Relaxed structures: CaLaTi2O6

In CaLaTi2O6, every Ti atom was replaced by Zr or Nb. Each began in the structure of CaLaTi2O6, and the atoms and the lattice relaxed within its symmetry.

CaLaTi2O6 (R32), relaxed in MS-PBEl (VASP):
{"group": "R32", "cell": {"a": 5.557, "c": 13.475}, "sites": [["Ca", "3a", 0, 0, 0], ["La", "3b", 0, 0, 0.5], ["O", "9d", 0, 0.4342, 0], ["O", "9e", 0, 0.563, 0.5], ["Ti", "6c", 0, 0, 0.2506]]}

CaLaTi2O6 (R32), relaxed in HSE06 (our DFT code):
{"group": "R32", "cell": {"a": 5.502, "c": 13.326}, "sites": [["Ca", "3a", 0, 0, 0], ["La", "3b", 0, 0, 0.5], ["O", "9d", 0, 0.435, 0], ["O", "9e", 0, 0.5584, 0.5], ["Ti", "6c", 0, 0, 0.2505]]}

CaLaTi2O6 (R32), relaxed in HSE12s+SOC (our DFT code):
{"group": "R32", "cell": {"a": 5.483, "c": 13.274}, "sites": [["Ca", "3a", 0, 0, 0], ["La", "3b", 0, 0, 0.5], ["O", "9d", 0, 0.4365, 0], ["O", "9e", 0, 0.5565, 0.5], ["Ti", "6c", 0, 0, 0.2505]]}

CaLaZr2O6 (R32), unstable to distortion according to a learned potential, relaxed in PBEsol (our DFT code):
{"group": "R32", "cell": {"a": 5.807, "c": 13.776}, "sites": [["Ca", "3a", 0, 0, 0], ["La", "3b", 0, 0, 0.5], ["O", "9d", 0, 0.4016, 0], ["O", "9e", 0, 0.589, 0.5], ["Zr", "6c", 0, 0, 0.2516]]}

CaLaZr2O6 (R32), unstable to distortion according to a learned potential, relaxed in MS-PBEl (VASP):
{"group": "R32", "cell": {"a": 5.875, "c": 13.919}, "sites": [["Ca", "3a", 0, 0, 0], ["La", "3b", 0, 0, 0.5], ["O", "9d", 0, 0.4054, 0], ["O", "9e", 0, 0.5909, 0.5], ["Zr", "6c", 0, 0, 0.2519]]}

CaLaZr2O6 (R32), unstable to distortion according to a learned potential, relaxed in HSE06 (our DFT code):
{"group": "R32", "cell": {"a": 5.854, "c": 13.661}, "sites": [["Ca", "3a", 0, 0, 0], ["La", "3b", 0, 0, 0.5], ["O", "9d", 0, 0.4019, 0], ["O", "9e", 0, 0.5909, 0.5], ["Zr", "6c", 0, 0, 0.2523]]}

CaLaZr2O6 (R32), unstable to distortion according to a learned potential, relaxed in HSE12s+SOC (our DFT code):
{"group": "R32", "cell": {"a": 5.839, "c": 13.612}, "sites": [["Ca", "3a", 0, 0, 0], ["La", "3b", 0, 0, 0.5], ["O", "9d", 0, 0.4022, 0], ["O", "9e", 0, 0.5901, 0.5], ["Zr", "6c", 0, 0, 0.2524]]}

CaLaNb2O6 (R32), relaxed in PBEsol (our DFT code):
{"group": "R32", "cell": {"a": 5.69, "c": 13.482}, "sites": [["Ca", "3a", 0, 0, 0], ["La", "3b", 0, 0, 0.5], ["Nb", "6c", 0, 0, 0.2512], ["O", "9d", 0, 0.4189, 0], ["O", "9e", 0, 0.5678, 0.5]]}

CaLaNb2O6 (R32), relaxed in MS-PBEl (VASP):
{"group": "R32", "cell": {"a": 5.752, "c": 13.586}, "sites": [["Ca", "3a", 0, 0, 0], ["La", "3b", 0, 0, 0.5], ["Nb", "6c", 0, 0, 0.2516], ["O", "9d", 0, 0.423, 0], ["O", "9e", 0, 0.5699, 0.5]]}

CaLaNb2O6 (R32), relaxed in HSE06 (our DFT code):
{"group": "R32", "cell": {"a": 5.727, "c": 13.381}, "sites": [["Ca", "3a", 0, 0, 0], ["La", "3b", 0, 0, 0.5], ["Nb", "6c", 0, 0, 0.2517], ["O", "9d", 0, 0.421, 0], ["O", "9e", 0, 0.57, 0.5]]}

CaLaNb2O6 (R32), relaxed in HSE12s+SOC (our DFT code):
{"group": "R32", "cell": {"a": 5.726, "c": 13.262}, "sites": [["Ca", "3a", 0, 0, 0], ["La", "3b", 0, 0, 0.5], ["Nb", "6c", 0, 0, 0.2515], ["O", "9d", 0, 0.4206, 0], ["O", "9e", 0, 0.5714, 0.5]]}

CaLaZr2O6 (R32), held on the lattice of CaLaTi2O6, relaxed in r2SCAN (our DFT code):
{"group": "R32", "cell": {"a": 5.519, "c": 13.368}, "sites": [["Ca", "3a", 0, 0, 0], ["La", "3b", 0, 0, 0.5], ["O", "9d", 0, 0.3942, 0], ["O", "9e", 0, 0.5845, 0.5], ["Zr", "6c", 0, 0, 0.2524]]}

CaLaZr2O6 (R32), held on the lattice of CaLaTi2O6, relaxed in PBEsol (our DFT code):
{"group": "R32", "cell": {"a": 5.491, "c": 13.285}, "sites": [["Ca", "3a", 0, 0, 0], ["La", "3b", 0, 0, 0.5], ["O", "9d", 0, 0.3929, 0], ["O", "9e", 0, 0.5856, 0.5], ["Zr", "6c", 0, 0, 0.2525]]}

CaLaZr2O6 (R32), held on the lattice of CaLaTi2O6, relaxed in MS-PBEl (VASP):
{"group": "R32", "cell": {"a": 5.558, "c": 13.475}, "sites": [["Ca", "3a", 0, 0, 0], ["La", "3b", 0, 0, 0.5], ["O", "9d", 0, 0.3982, 0], ["O", "9e", 0, 0.5872, 0.5], ["Zr", "6c", 0, 0, 0.2522]]}

CaLaZr2O6 (R32), held on the lattice of CaLaTi2O6, relaxed in HSE06 (our DFT code):
{"group": "R32", "cell": {"a": 5.502, "c": 13.326}, "sites": [["Ca", "3a", 0, 0, 0], ["La", "3b", 0, 0, 0.5], ["O", "9d", 0, 0.3948, 0], ["O", "9e", 0, 0.5854, 0.5], ["Zr", "6c", 0, 0, 0.2525]]}

CaLaZr2O6 (R32), held on the lattice of CaLaTi2O6, relaxed in HSE12s+SOC (our DFT code):
{"group": "R32", "cell": {"a": 5.483, "c": 13.274}, "sites": [["Ca", "3a", 0, 0, 0], ["La", "3b", 0, 0, 0.5], ["O", "9d", 0, 0.395, 0], ["O", "9e", 0, 0.5846, 0.5], ["Zr", "6c", 0, 0, 0.2526]]}
